Relaxed structures from a DFT study of Al substituting for Ru at the metastable form of the coincidence interface of RuAl(110) with O-terminated α-quartz SiO2(0001)

They can include metastable forms and reference structures, such as a clean host or a free molecule. Learned potentials proposed many of the starting structures, and made any amorphous part.

A slab (Al67O72Ru65Si30, net moment 4.7 μB), relaxed in r2SCAN with the first 38 atoms held:
234
Lattice="0 8.4365 0 -14.9137 0 0 0 0 36.83" pbc="T T F"
Si -7.109 1.477 15.143
Si -12.149 1.539 15.18
Si -4.589 5.694 15.153
Si -9.642 5.775 15.157
Si -14.53 5.957 15.245
Si -2.191 1.655 15.305
O -5.841 2.028 15.995
O -3.254 6.054 16.011
O -13.243 0.809 16.136
O -10.845 1.827 16.102
O -10.687 4.999 16.139
O -5.65 5.104 16.231
O -13.221 6.101 16.18
O -8.434 6.204 16.172
O -8.008 0.705 16.287
O -0.905 1.721 16.315
O -3.345 1.263 16.419
O -0.666 5.483 16.441
Al -2.251 5.518 17.443
Al -5.066 1.272 17.483
Al -14.29 1.354 17.501
Ru -9.938 3.483 17.603
Ru -6.444 3.463 17.618
Al -10.987 1.09 17.748
Al -8.128 5.328 17.744
Al -11.145 5.762 17.732
Ru -9.379 7.643 17.661
Ru -12.75 7.711 17.687
Ru -3.587 7.673 17.713
Al -8.199 1.656 17.82
Ru -0.695 3.489 17.815
Al -14.022 5.457 17.786
Ru -6.732 7.784 17.778
Al -2.129 1.328 17.915
Ru -3.637 3.45 17.902
Al -5.231 5.747 17.865
Ru -0.716 7.587 17.907
Ru -12.616 3.34 17.99
O -3.821 2.892 6.54
O -10.697 7.762 6.499
O -8.729 2.83 6.588
O -1.264 7.031 6.573
O -6.33 7.069 6.593
O -13.501 3.03 6.668
O -9.629 2.01 7.649
O -4.758 2.113 7.599
O -12.022 5.123 7.564
O -2.284 6.342 7.617
O -7.225 6.28 7.682
O -12.547 6.458 7.765
Si -13.15 3.913 7.931
Si -11.302 7.563 7.981
Si -8.737 3.276 8.14
Si -3.821 3.35 8.089
Si -6.302 7.539 8.138
Si -1.308 7.548 8.105
O -1.894 0.547 8.483
O -12.093 0.377 8.634
O -4.467 4.713 8.589
O -6.962 0.452 8.655
O -9.455 4.585 8.674
O -14.401 4.665 8.666
O -12.457 2.996 9.101
O -7.486 2.982 9.125
O -2.607 3.001 9.091
O -10.189 7.08 9.074
O -5.051 7.221 9.112
O -0.148 7.215 9.167
Si -12.057 1.57 9.707
Si -2.03 1.614 9.684
Si -4.547 5.823 9.748
Si -6.997 1.593 9.788
Si -14.495 5.814 9.77
Si -9.589 5.758 9.76
O -10.559 1.693 10.328
O -0.613 1.909 10.382
O -8.134 6.031 10.435
O -5.543 1.826 10.462
O -13.072 6.062 10.488
O -3.117 6.085 10.459
O -3.046 1.03 10.81
O -8.038 1.141 10.943
O -13.061 1.203 10.949
O -5.605 5.308 10.861
O -0.61 5.371 10.948
O -10.582 5.279 10.955
Si -9.539 1.323 11.507
Si -4.47 1.254 11.525
Si -7.06 5.505 11.523
Si -14.528 1.446 11.557
Si -12.03 5.561 11.597
Si -2.06 5.598 11.58
O -4.973 8.287 12.148
O -7.489 4.095 12.197
O -2.527 4.179 12.2
O -9.949 8.375 12.236
O -0.193 0.1 12.255
O -12.524 4.218 12.346
O -9.569 2.526 12.597
O -4.301 2.31 12.749
O -14.515 2.57 12.732
O -6.953 6.621 12.694
O -11.962 6.724 12.719
O -2.001 6.704 12.778
Si -8.538 3.542 13.298
Si -3.448 3.535 13.342
Si -5.948 7.715 13.303
Si -10.984 7.83 13.34
Si -13.545 3.64 13.443
Si -1.098 7.883 13.409
O -6.798 0.495 13.923
O -11.863 0.619 13.9
O -4.43 4.652 13.943
O -9.295 4.821 13.919
O -14.431 4.823 14.111
O -2.048 0.527 14.164
O -7.826 2.78 14.526
O -5.09 7.087 14.512
O -2.516 3.05 14.593
O -10.2 7.173 14.587
O -0.129 7.316 14.582
O -12.749 2.947 14.667
Ru -6.613 1.346 19.709
Ru -12.629 1.454 19.654
Ru -3.618 5.541 19.721
Ru -9.618 5.59 19.741
Ru -0.726 5.642 19.75
Ru -0.627 1.335 19.805
Ru -9.632 1.36 19.782
Ru -3.715 1.392 19.793
Al -8.131 3.476 19.763
Ru -12.594 5.539 19.766
Ru -6.674 5.599 19.784
Al -11.115 7.684 19.751
Al -5.127 7.685 19.807
Al -14.215 3.522 19.936
Al -10.998 3.5 19.914
Al -5.221 3.5 19.857
Al -2.125 3.45 19.9
Al -14.035 7.693 19.857
Al -8.155 7.698 19.859
Al -2.239 7.738 19.887
Al -8.11 1.346 21.882
Al -14.082 1.366 21.926
Al -11.135 1.378 21.885
Al -5.178 1.373 21.922
Al -2.174 1.357 21.909
Ru -12.608 3.481 21.93
Ru -9.583 3.464 21.937
Ru -6.668 3.481 21.918
Ru -3.667 3.468 21.935
Al -14.117 5.591 21.9
Al -11.094 5.575 21.895
Al -8.154 5.603 21.902
Al -5.132 5.575 21.877
Al -2.185 5.591 21.924
Ru -12.589 7.689 21.892
Ru -9.647 7.701 21.903
Ru -6.631 7.686 21.916
Ru -3.68 7.695 21.932
Ru -0.672 7.693 21.928
Ru -0.697 3.474 21.983
Ru -12.604 1.368 24.017
Ru -9.629 1.373 24.014
Ru -6.651 1.372 24.034
Ru -3.657 1.363 24.031
Ru -0.685 1.369 24.038
Al -11.112 3.476 24.024
Al -5.149 3.467 24.035
Ru -12.609 5.583 23.994
Ru -9.622 5.575 24.022
Ru -6.632 5.572 24.01
Ru -3.672 5.587 24.032
Ru -0.689 5.582 24.029
Al -14.096 7.694 24.026
Al -11.13 7.693 24.013
Al -8.141 7.691 24
Al -5.154 7.697 24.032
Al -2.167 7.69 24.036
Al -14.091 3.474 24.057
Al -8.125 3.476 24.063
Al -2.195 3.476 24.079
Al -14.092 1.366 26.135
Al -11.128 1.37 26.113
Al -8.149 1.351 26.114
Al -5.144 1.364 26.126
Ru -12.581 3.488 26.14
Al -14.099 5.589 26.098
Al -11.135 5.579 26.087
Al -8.09 5.59 26.105
Al -5.17 5.576 26.132
Ru -12.618 7.69 26.13
Ru -9.654 7.671 26.107
Ru -6.637 7.693 26.114
Ru -3.656 7.695 26.135
Ru -0.682 7.694 26.147
Al -2.18 1.373 26.168
Ru -9.577 3.489 26.203
Ru -6.669 3.462 26.202
Ru -3.693 3.47 26.171
Ru -0.681 3.476 26.161
Al -2.192 5.577 26.165
Al -8.186 7.726 28.085
Ru -6.631 1.346 28.238
Ru -9.652 1.357 28.219
Al -14.065 3.482 28.176
Al -11.05 3.467 28.248
Al -2.158 3.486 28.19
Ru -9.664 5.611 28.201
Al -5.11 7.647 28.183
Al -14.073 7.699 28.212
Al -11.193 7.715 28.231
Al -2.2 7.683 28.184
Ru -0.659 1.346 28.338
Ru -12.617 1.374 28.282
Al -5.225 3.491 28.302
Ru -3.705 5.548 28.308
Ru -12.582 5.578 28.266
Ru -6.661 5.629 28.328
Ru -0.632 5.606 28.304
Ru -3.701 1.391 28.366
Ru -8.093 3.468 28.419
Al -2.175 5.574 30.134
Al -5.218 0.897 30.24
Al -8.145 1.417 30.194
Al -2.157 1.381 30.177
Ru -6.92 7.538 30.158
Al -11.113 1.268 30.282
Al -14.1 1.81 30.27
Al -14.07 5.233 30.254
Al -8.325 5.272 30.27
Ru -11.056 5.714 30.267
Ru -9.566 7.664 30.267
Ru -12.37 3.515 30.366

A slab (Al67O72Ru65Si30, net moment 4.6 μB), relaxed in r2SCAN with the first 38 atoms held:
234
Lattice="0 8.4365 0 -14.9137 0 0 0 0 36.83" pbc="T T F"
Si -7.109 1.477 15.143
Si -12.149 1.539 15.18
Si -4.589 5.694 15.153
Si -9.642 5.775 15.157
Si -14.53 5.957 15.245
Si -2.191 1.655 15.305
O -5.841 2.028 15.995
O -3.254 6.054 16.011
O -13.243 0.809 16.136
O -10.845 1.827 16.102
O -10.687 4.999 16.139
O -5.65 5.104 16.231
O -13.221 6.101 16.18
O -8.434 6.204 16.172
O -8.008 0.705 16.287
O -0.905 1.721 16.315
O -3.345 1.263 16.419
O -0.666 5.483 16.441
Al -2.251 5.518 17.443
Al -5.066 1.272 17.483
Al -14.29 1.354 17.501
Ru -9.938 3.483 17.603
Ru -6.444 3.463 17.618
Al -10.987 1.09 17.748
Al -8.128 5.328 17.744
Al -11.145 5.762 17.732
Ru -9.379 7.643 17.661
Ru -12.75 7.711 17.687
Ru -3.587 7.673 17.713
Al -8.199 1.656 17.82
Ru -0.695 3.489 17.815
Al -14.022 5.457 17.786
Ru -6.732 7.784 17.778
Al -2.129 1.328 17.915
Ru -3.637 3.45 17.902
Al -5.231 5.747 17.865
Ru -0.716 7.587 17.907
Ru -12.616 3.34 17.99
O -3.82 2.891 6.539
O -10.695 7.763 6.498
O -8.73 2.831 6.587
O -1.263 7.031 6.573
O -6.33 7.066 6.593
O -13.501 3.032 6.667
O -9.627 2.009 7.649
O -4.758 2.113 7.598
O -12.021 5.122 7.565
O -2.283 6.342 7.617
O -7.225 6.278 7.684
O -12.546 6.458 7.763
Si -13.15 3.913 7.931
Si -11.301 7.562 7.98
Si -8.736 3.276 8.14
Si -3.82 3.349 8.088
Si -6.302 7.537 8.138
Si -1.307 7.548 8.105
O -1.893 0.547 8.484
O -12.092 0.377 8.632
O -4.467 4.713 8.588
O -6.962 0.451 8.655
O -9.456 4.582 8.676
O -14.403 4.665 8.664
O -12.461 2.995 9.101
O -7.483 2.982 9.122
O -2.606 3 9.09
O -10.189 7.079 9.073
O -5.051 7.22 9.111
O -0.147 7.215 9.167
Si -12.057 1.569 9.706
Si -2.029 1.614 9.683
Si -4.546 5.822 9.748
Si -6.997 1.593 9.786
Si -14.494 5.814 9.769
Si -9.588 5.757 9.76
O -10.56 1.695 10.328
O -0.613 1.909 10.381
O -8.133 6.031 10.434
O -5.542 1.825 10.46
O -13.07 6.059 10.486
O -3.116 6.084 10.458
O -3.045 1.03 10.81
O -8.038 1.142 10.942
O -13.061 1.2 10.947
O -5.604 5.307 10.86
O -0.609 5.372 10.948
O -10.58 5.281 10.958
Si -9.539 1.324 11.506
Si -4.47 1.254 11.524
Si -7.06 5.505 11.522
Si -14.528 1.446 11.556
Si -12.029 5.562 11.597
Si -2.06 5.598 11.58
O -4.972 8.287 12.149
O -7.489 4.095 12.196
O -2.527 4.18 12.199
O -9.948 8.375 12.235
O -0.193 0.1 12.255
O -12.522 4.219 12.348
O -9.568 2.526 12.596
O -4.301 2.311 12.748
O -14.514 2.571 12.731
O -6.952 6.621 12.693
O -11.964 6.727 12.717
O -2.001 6.704 12.778
Si -8.537 3.542 13.297
Si -3.448 3.535 13.341
Si -5.947 7.715 13.303
Si -10.984 7.83 13.339
Si -13.544 3.64 13.443
Si -1.098 7.883 13.409
O -6.798 0.495 13.923
O -11.862 0.62 13.9
O -4.43 4.652 13.942
O -9.295 4.821 13.919
O -14.431 4.823 14.111
O -2.048 0.527 14.165
O -7.825 2.78 14.526
O -5.09 7.087 14.512
O -2.516 3.05 14.592
O -10.201 7.172 14.586
O -0.129 7.316 14.581
O -12.749 2.947 14.667
Ru -6.613 1.346 19.708
Ru -12.629 1.453 19.654
Ru -3.618 5.541 19.723
Ru -9.618 5.59 19.742
Ru -0.627 1.334 19.805
Ru -9.633 1.36 19.78
Ru -3.715 1.392 19.791
Al -8.132 3.476 19.763
Ru -12.595 5.538 19.767
Ru -6.674 5.6 19.785
Ru -0.727 5.64 19.751
Al -11.115 7.682 19.751
Al -5.127 7.685 19.807
Al -2.125 3.45 19.9
Al -14.215 3.522 19.936
Al -10.998 3.501 19.914
Al -5.221 3.5 19.857
Al -14.035 7.692 19.857
Al -8.155 7.697 19.858
Al -2.239 7.737 19.887
Al -8.109 1.348 21.875
Al -14.081 1.365 21.923
Al -11.136 1.379 21.881
Al -5.174 1.374 21.916
Al -2.178 1.357 21.903
Ru -12.608 3.484 21.93
Ru -9.584 3.466 21.938
Ru -6.668 3.483 21.918
Ru -3.668 3.47 21.935
Al -14.117 5.591 21.903
Al -11.093 5.577 21.899
Al -8.157 5.605 21.906
Al -5.136 5.576 21.883
Al -2.181 5.591 21.929
Ru -12.589 7.69 21.893
Ru -9.647 7.703 21.903
Ru -6.631 7.687 21.916
Ru -3.68 7.692 21.932
Ru -0.672 7.693 21.928
Ru -0.697 3.473 21.982
Ru -12.602 1.364 24.007
Ru -9.629 1.374 24
Ru -6.644 1.372 24.02
Ru -3.658 1.363 24.03
Ru -0.691 1.367 24.028
Al -11.111 3.478 24.027
Al -5.15 3.47 24.035
Ru -12.611 5.578 24.005
Ru -9.622 5.577 24.036
Ru -6.642 5.572 24.019
Ru -3.671 5.587 24.031
Ru -0.682 5.58 24.037
Al -14.095 7.692 24.026
Al -11.13 7.687 24.014
Al -8.14 7.692 24.001
Al -5.155 7.694 24.033
Al -2.168 7.687 24.036
Al -14.091 3.47 24.056
Al -8.126 3.475 24.063
Al -2.195 3.477 24.077
Al -14.107 1.359 26.108
Al -11.125 1.373 26.094
Al -8.123 1.355 26.079
Al -5.151 1.367 26.125
Ru -12.582 3.459 26.139
Al -14.084 5.583 26.124
Al -11.138 5.581 26.107
Al -8.118 5.594 26.141
Al -5.168 5.578 26.124
Ru -12.617 7.702 26.13
Ru -9.654 7.707 26.107
Ru -6.636 7.687 26.116
Ru -3.657 7.695 26.136
Ru -0.683 7.686 26.145
Al -2.179 1.369 26.161
Ru -9.576 3.476 26.207
Ru -6.67 3.472 26.201
Ru -3.692 3.471 26.17
Ru -0.681 3.472 26.159
Al -2.193 5.574 26.168
Al -8.183 7.709 28.086
Ru -9.658 1.358 28.21
Ru -6.658 1.352 28.233
Al -14.064 3.46 28.174
Al -11.053 3.49 28.249
Al -2.158 3.484 28.188
Ru -9.661 5.611 28.215
Al -14.076 7.695 28.21
Al -11.19 7.686 28.231
Al -5.107 7.673 28.188
Al -2.2 7.678 28.183
Ru -0.653 1.339 28.328
Ru -12.589 1.372 28.281
Al -5.228 3.477 28.298
Ru -3.716 5.55 28.307
Ru -12.615 5.582 28.267
Ru -6.619 5.641 28.33
Ru -0.642 5.598 28.313
Ru -3.698 1.395 28.361
Ru -8.09 3.503 28.424
Al -2.183 5.564 30.134
Al -5.232 0.971 30.232
Al -2.152 1.373 30.172
Al -8.196 1.527 30.219
Al -14.093 5.148 30.248
Al -8.245 5.344 30.239
Ru -6.919 7.597 30.166
Ru -11.053 1.243 30.278
Al -14.083 1.728 30.273
Al -11.143 5.694 30.275
Ru -9.554 7.714 30.265
Ru -12.373 3.441 30.364

A slab (Al67O72Ru65Si30, net moment 5.7 μB), relaxed in r2SCAN with the first 38 atoms held:
234
Lattice="0 8.4365 0 -14.9137 0 0 0 0 36.83" pbc="T T F"
Si -7.109 1.477 15.143
Si -12.149 1.539 15.18
Si -4.589 5.694 15.153
Si -9.642 5.775 15.157
Si -14.53 5.957 15.245
Si -2.191 1.655 15.305
O -5.841 2.028 15.995
O -3.254 6.054 16.011
O -13.243 0.809 16.136
O -10.845 1.827 16.102
O -10.687 4.999 16.139
O -5.65 5.104 16.231
O -13.221 6.101 16.18
O -8.434 6.204 16.172
O -8.008 0.705 16.287
O -0.905 1.721 16.315
O -3.345 1.263 16.419
O -0.666 5.483 16.441
Al -2.251 5.518 17.443
Al -5.066 1.272 17.483
Al -14.29 1.354 17.501
Ru -9.938 3.483 17.603
Ru -6.444 3.463 17.618
Al -10.987 1.09 17.748
Al -8.128 5.328 17.744
Al -11.145 5.762 17.732
Ru -9.379 7.643 17.661
Ru -12.75 7.711 17.687
Ru -3.587 7.673 17.713
Al -8.199 1.656 17.82
Ru -0.695 3.489 17.815
Al -14.022 5.457 17.786
Ru -6.732 7.784 17.778
Al -2.129 1.328 17.915
Ru -3.637 3.45 17.902
Al -5.231 5.747 17.865
Ru -0.716 7.587 17.907
Ru -12.616 3.34 17.99
O -3.821 2.891 6.539
O -10.696 7.764 6.499
O -8.73 2.829 6.587
O -1.263 7.032 6.573
O -6.33 7.068 6.593
O -13.5 3.031 6.667
O -4.758 2.113 7.599
O -12.022 5.123 7.563
O -2.283 6.342 7.617
O -9.628 2.009 7.651
O -7.225 6.279 7.683
O -12.546 6.458 7.764
Si -13.149 3.914 7.931
Si -11.302 7.563 7.981
Si -8.736 3.276 8.14
Si -3.82 3.349 8.089
Si -6.302 7.538 8.138
Si -1.307 7.548 8.105
O -1.893 0.547 8.483
O -12.093 0.377 8.633
O -4.467 4.713 8.588
O -6.962 0.452 8.655
O -9.454 4.584 8.673
O -14.401 4.665 8.665
O -12.458 2.996 9.101
O -7.484 2.982 9.123
O -2.606 3.001 9.09
O -10.189 7.08 9.073
O -5.051 7.221 9.111
O -0.147 7.215 9.167
Si -12.056 1.57 9.707
Si -2.029 1.614 9.683
Si -4.547 5.822 9.748
Si -6.997 1.593 9.787
Si -14.495 5.814 9.769
Si -9.588 5.758 9.759
O -10.559 1.694 10.328
O -0.613 1.909 10.381
O -8.134 6.031 10.435
O -5.543 1.826 10.461
O -13.072 6.062 10.488
O -3.117 6.084 10.458
O -3.046 1.03 10.81
O -8.038 1.142 10.942
O -13.061 1.203 10.948
O -5.605 5.307 10.86
O -0.61 5.371 10.947
O -10.581 5.279 10.955
Si -9.539 1.324 11.506
Si -4.47 1.254 11.524
Si -7.06 5.505 11.523
Si -14.528 1.446 11.556
Si -12.03 5.562 11.597
Si -2.06 5.598 11.58
O -4.972 8.287 12.148
O -7.488 4.095 12.196
O -2.527 4.18 12.2
O -9.948 8.375 12.235
O -0.192 0.1 12.255
O -12.524 4.219 12.346
O -9.568 2.527 12.596
O -4.301 2.311 12.748
O -14.515 2.57 12.732
O -6.952 6.622 12.693
O -11.962 6.725 12.718
O -2 6.704 12.778
Si -8.537 3.542 13.297
Si -3.448 3.535 13.341
Si -5.948 7.715 13.303
Si -10.984 7.83 13.34
Si -13.544 3.64 13.443
Si -1.098 7.883 13.409
O -6.798 0.495 13.923
O -11.862 0.62 13.9
O -4.43 4.652 13.942
O -9.295 4.821 13.919
O -14.431 4.823 14.111
O -2.048 0.527 14.164
O -7.825 2.78 14.526
O -5.09 7.087 14.512
O -2.517 3.05 14.593
O -10.2 7.173 14.587
O -0.129 7.316 14.581
O -12.749 2.947 14.667
Ru -6.611 1.344 19.707
Ru -12.63 1.455 19.654
Ru -3.617 5.541 19.721
Ru -9.62 5.592 19.742
Ru -0.726 5.642 19.75
Ru -0.626 1.334 19.804
Ru -9.634 1.359 19.781
Ru -3.716 1.393 19.79
Al -8.132 3.477 19.761
Ru -12.594 5.539 19.767
Ru -6.673 5.602 19.784
Al -11.117 7.684 19.752
Al -5.125 7.684 19.807
Al -14.215 3.523 19.937
Al -10.999 3.501 19.913
Al -5.221 3.501 19.857
Al -2.124 3.45 19.902
Al -14.035 7.692 19.861
Al -8.156 7.698 19.86
Al -2.237 7.738 19.889
Al -8.109 1.348 21.872
Al -14.081 1.365 21.926
Al -11.137 1.378 21.883
Al -5.175 1.374 21.917
Al -2.176 1.358 21.903
Ru -12.61 3.482 21.932
Ru -9.586 3.463 21.939
Ru -6.667 3.484 21.918
Ru -3.669 3.469 21.936
Al -14.119 5.592 21.899
Al -11.094 5.576 21.894
Al -8.158 5.603 21.897
Al -5.13 5.577 21.874
Al -2.183 5.591 21.924
Ru -12.587 7.689 21.899
Ru -9.648 7.703 21.904
Ru -6.63 7.687 21.916
Ru -3.679 7.695 21.934
Ru -0.674 7.695 21.935
Ru -0.696 3.473 21.983
Ru -12.601 1.365 24.015
Ru -9.625 1.366 23.998
Ru -6.649 1.358 24.017
Ru -3.659 1.366 24.032
Ru -0.691 1.366 24.031
Al -11.117 3.477 24.03
Al -5.154 3.469 24.035
Ru -12.611 5.583 23.996
Ru -9.621 5.584 24.017
Ru -6.635 5.589 23.996
Ru -3.672 5.585 24.032
Ru -0.688 5.584 24.031
Al -14.092 7.694 24.035
Al -11.122 7.69 24.032
Al -8.148 7.69 24.014
Al -5.146 7.698 24.04
Al -14.094 3.472 24.06
Al -8.123 3.476 24.052
Al -2.189 3.477 24.074
Al -2.175 7.689 24.051
Al -14.107 1.364 26.111
Al -11.119 1.365 26.105
Al -8.128 1.368 26.095
Al -5.151 1.366 26.139
Ru -9.624 3.481 26.144
Ru -6.63 3.467 26.14
Al -14.098 5.585 26.099
Al -11.139 5.585 26.084
Al -8.087 5.576 26.106
Al -5.171 5.58 26.132
Ru -9.636 7.686 26.138
Ru -6.642 7.693 26.11
Al -2.178 1.364 26.164
Ru -12.598 3.472 26.153
Ru -3.673 3.473 26.162
Ru -0.686 3.475 26.168
Al -2.193 5.585 26.167
Ru -12.61 7.697 26.154
Ru -3.672 7.696 26.158
Ru -0.679 7.692 26.153
Al -8.126 7.702 28.149
Ru -9.638 1.354 28.247
Al -14.081 3.471 28.195
Al -11.041 3.469 28.234
Al -8.124 3.487 28.179
Al -2.173 3.488 28.195
Ru -9.653 5.603 28.202
Al -14.076 7.698 28.216
Al -5.188 7.664 28.226
Al -2.192 7.682 28.189
Ru -0.649 1.345 28.337
Ru -12.595 1.38 28.29
Ru -6.668 1.401 28.263
Al -5.178 3.482 28.259
Ru -12.588 5.569 28.272
Ru -6.641 5.581 28.328
Ru -3.708 5.572 28.312
Ru -0.629 5.602 28.308
Al -11.186 7.703 28.272
Ru -3.687 1.375 28.357
Al -2.171 5.565 30.136
Al -5.231 1.025 30.236
Al -2.153 1.389 30.176
Ru -11.07 1.309 30.301
Al -8.166 1.291 30.258
Al -14.066 1.723 30.292
Ru -12.369 3.487 30.328
Al -14.063 5.245 30.27
Al -8.284 5.51 30.257
Ru -11.062 5.654 30.27
Ru -6.851 7.607 30.271
Ru -9.614 7.675 30.289

A slab (Al66O72Ru66Si30, net moment 6.9 μB), relaxed in r2SCAN with the first 38 atoms held:
234
Lattice="0 8.4365 0 -14.9137 0 0 0 0 36.83" pbc="T T F"
Si -7.109 1.477 15.143
Si -12.149 1.539 15.18
Si -4.589 5.694 15.153
Si -9.642 5.775 15.157
Si -14.53 5.957 15.245
Si -2.191 1.655 15.305
O -5.841 2.028 15.995
O -3.254 6.054 16.011
O -13.243 0.809 16.136
O -10.845 1.827 16.102
O -10.687 4.999 16.139
O -5.65 5.104 16.231
O -13.221 6.101 16.18
O -8.434 6.204 16.172
O -8.008 0.705 16.287
O -0.905 1.721 16.315
O -3.345 1.263 16.419
O -0.666 5.483 16.441
Al -2.251 5.518 17.443
Al -5.066 1.272 17.483
Al -14.29 1.354 17.501
Ru -9.938 3.483 17.603
Ru -6.444 3.463 17.618
Al -10.987 1.09 17.748
Al -8.128 5.328 17.744
Al -11.145 5.762 17.732
Ru -9.379 7.643 17.661
Ru -12.75 7.711 17.687
Ru -3.587 7.673 17.713
Al -8.199 1.656 17.82
Ru -0.695 3.489 17.815
Al -14.022 5.457 17.786
Ru -6.732 7.784 17.778
Al -2.129 1.328 17.915
Ru -3.637 3.45 17.902
Al -5.231 5.747 17.865
Ru -0.716 7.587 17.907
Ru -12.616 3.34 17.99
O -3.823 2.89 6.54
O -10.694 7.763 6.499
O -8.73 2.83 6.587
O -1.262 7.032 6.573
O -6.331 7.069 6.592
O -13.501 3.031 6.668
O -4.759 2.112 7.601
O -12.022 5.123 7.563
O -2.282 6.343 7.617
O -9.629 2.01 7.651
O -7.226 6.28 7.682
O -12.546 6.458 7.764
Si -13.149 3.914 7.931
Si -11.302 7.563 7.981
Si -8.736 3.277 8.14
Si -3.821 3.349 8.089
Si -6.303 7.538 8.137
Si -1.306 7.549 8.105
O -1.892 0.548 8.483
O -12.093 0.377 8.632
O -4.468 4.713 8.588
O -6.963 0.452 8.655
O -9.454 4.586 8.673
O -14.401 4.665 8.665
O -12.458 2.996 9.1
O -7.485 2.982 9.123
O -2.607 3.001 9.09
O -10.19 7.081 9.075
O -5.052 7.221 9.111
O -0.147 7.215 9.168
Si -12.057 1.57 9.706
Si -2.03 1.615 9.683
Si -4.547 5.823 9.748
Si -6.997 1.594 9.787
Si -14.495 5.815 9.77
Si -9.589 5.758 9.759
O -10.56 1.694 10.328
O -0.614 1.91 10.382
O -8.134 6.031 10.435
O -5.543 1.826 10.461
O -13.072 6.061 10.488
O -3.117 6.084 10.457
O -3.046 1.03 10.809
O -8.038 1.142 10.942
O -13.062 1.202 10.947
O -5.605 5.307 10.86
O -0.61 5.371 10.947
O -10.581 5.279 10.955
Si -9.539 1.324 11.506
Si -4.47 1.254 11.524
Si -7.06 5.506 11.523
Si -14.528 1.446 11.556
Si -12.029 5.561 11.597
Si -2.06 5.599 11.579
O -4.973 8.287 12.148
O -7.489 4.095 12.196
O -2.527 4.18 12.199
O -9.948 8.375 12.235
O -0.193 0.1 12.255
O -12.523 4.219 12.346
O -9.569 2.527 12.596
O -4.301 2.311 12.748
O -14.514 2.57 12.732
O -6.952 6.621 12.694
O -11.962 6.725 12.718
O -2.001 6.704 12.777
Si -8.538 3.542 13.297
Si -3.448 3.535 13.341
Si -5.948 7.715 13.303
Si -10.984 7.83 13.34
Si -13.544 3.64 13.443
Si -1.098 7.883 13.409
O -6.798 0.495 13.923
O -11.862 0.619 13.9
O -4.43 4.652 13.942
O -9.295 4.821 13.919
O -14.431 4.823 14.111
O -2.048 0.527 14.164
O -7.825 2.78 14.526
O -5.09 7.087 14.512
O -2.517 3.05 14.593
O -10.2 7.173 14.587
O -0.129 7.316 14.581
O -12.749 2.947 14.667
Ru -6.613 1.346 19.707
Ru -12.629 1.455 19.654
Ru -3.617 5.541 19.721
Ru -9.619 5.591 19.741
Ru -0.626 1.335 19.805
Ru -9.633 1.36 19.78
Ru -3.714 1.392 19.791
Al -8.133 3.476 19.764
Ru -12.594 5.538 19.766
Ru -6.674 5.6 19.783
Ru -0.726 5.641 19.75
Al -11.116 7.684 19.752
Al -5.127 7.685 19.807
Al -14.215 3.523 19.938
Al -10.999 3.501 19.915
Al -5.22 3.5 19.858
Al -2.125 3.45 19.901
Al -14.034 7.693 19.858
Al -8.156 7.698 19.859
Al -2.237 7.738 19.887
Al -8.11 1.347 21.876
Al -14.083 1.367 21.925
Al -11.138 1.379 21.882
Al -5.173 1.374 21.916
Al -2.176 1.357 21.904
Ru -12.609 3.482 21.933
Ru -9.585 3.465 21.938
Ru -6.668 3.482 21.917
Ru -3.666 3.469 21.936
Al -14.117 5.59 21.902
Al -11.096 5.576 21.896
Al -8.156 5.605 21.902
Al -5.131 5.575 21.876
Al -2.183 5.591 21.925
Ru -12.59 7.69 21.895
Ru -9.648 7.702 21.904
Ru -6.63 7.687 21.916
Ru -3.678 7.693 21.931
Ru -0.671 7.694 21.93
Ru -0.697 3.474 21.985
Ru -12.605 1.366 24.012
Ru -9.63 1.376 24.001
Ru -6.645 1.371 24.02
Ru -3.656 1.363 24.03
Ru -0.691 1.37 24.032
Al -11.119 3.478 24.032
Al -5.147 3.468 24.034
Ru -12.612 5.583 24
Ru -9.624 5.574 24.025
Ru -6.632 5.572 24.007
Ru -3.671 5.587 24.032
Ru -0.687 5.58 24.033
Al -14.097 7.694 24.034
Al -11.13 7.69 24.017
Al -8.146 7.691 24.002
Al -5.148 7.696 24.029
Al -2.166 7.689 24.039
Al -14.089 3.473 24.065
Al -8.125 3.475 24.062
Al -2.195 3.477 24.083
Al -14.108 1.366 26.112
Al -11.126 1.376 26.091
Al -8.13 1.352 26.075
Al -5.147 1.366 26.126
Al -14.098 5.585 26.104
Al -11.137 5.577 26.088
Al -8.093 5.592 26.1
Al -5.169 5.576 26.131
Ru -12.617 7.698 26.147
Ru -9.662 7.687 26.119
Ru -6.629 7.69 26.104
Ru -3.657 7.696 26.138
Al -2.181 1.371 26.17
Ru -12.584 3.475 26.164
Ru -9.574 3.483 26.206
Ru -6.665 3.466 26.198
Ru -3.693 3.47 26.176
Ru -0.684 3.475 26.169
Al -2.194 5.576 26.167
Ru -0.683 7.692 26.153
Al -8.17 7.725 28.055
Ru -9.658 1.347 28.211
Ru -6.661 1.353 28.234
Al -14.087 3.475 28.2
Al -2.163 3.483 28.196
Ru -9.66 5.625 28.205
Al -14.077 7.698 28.214
Al -5.119 7.657 28.181
Al -2.204 7.684 28.188
Ru -0.653 1.341 28.343
Ru -12.596 1.391 28.283
Al -11.007 3.482 28.273
Al -5.232 3.489 28.303
Ru -12.586 5.566 28.271
Ru -6.665 5.637 28.336
Ru -3.713 5.551 28.308
Ru -0.636 5.608 28.313
Al -11.224 7.703 28.277
Ru -3.712 1.39 28.374
Ru -8.086 3.491 28.417
Al -2.186 5.574 30.135
Al -5.261 0.928 30.236
Al -2.161 1.367 30.176
Al -8.202 1.526 30.226
Ru -6.977 7.558 30.155
Ru -9.542 7.694 30.244
Ru -11.055 1.293 30.28
Al -14.053 1.718 30.291
Ru -12.376 3.493 30.33
Al -14.057 5.256 30.268
Al -8.332 5.259 30.289
Ru -11.045 5.692 30.274
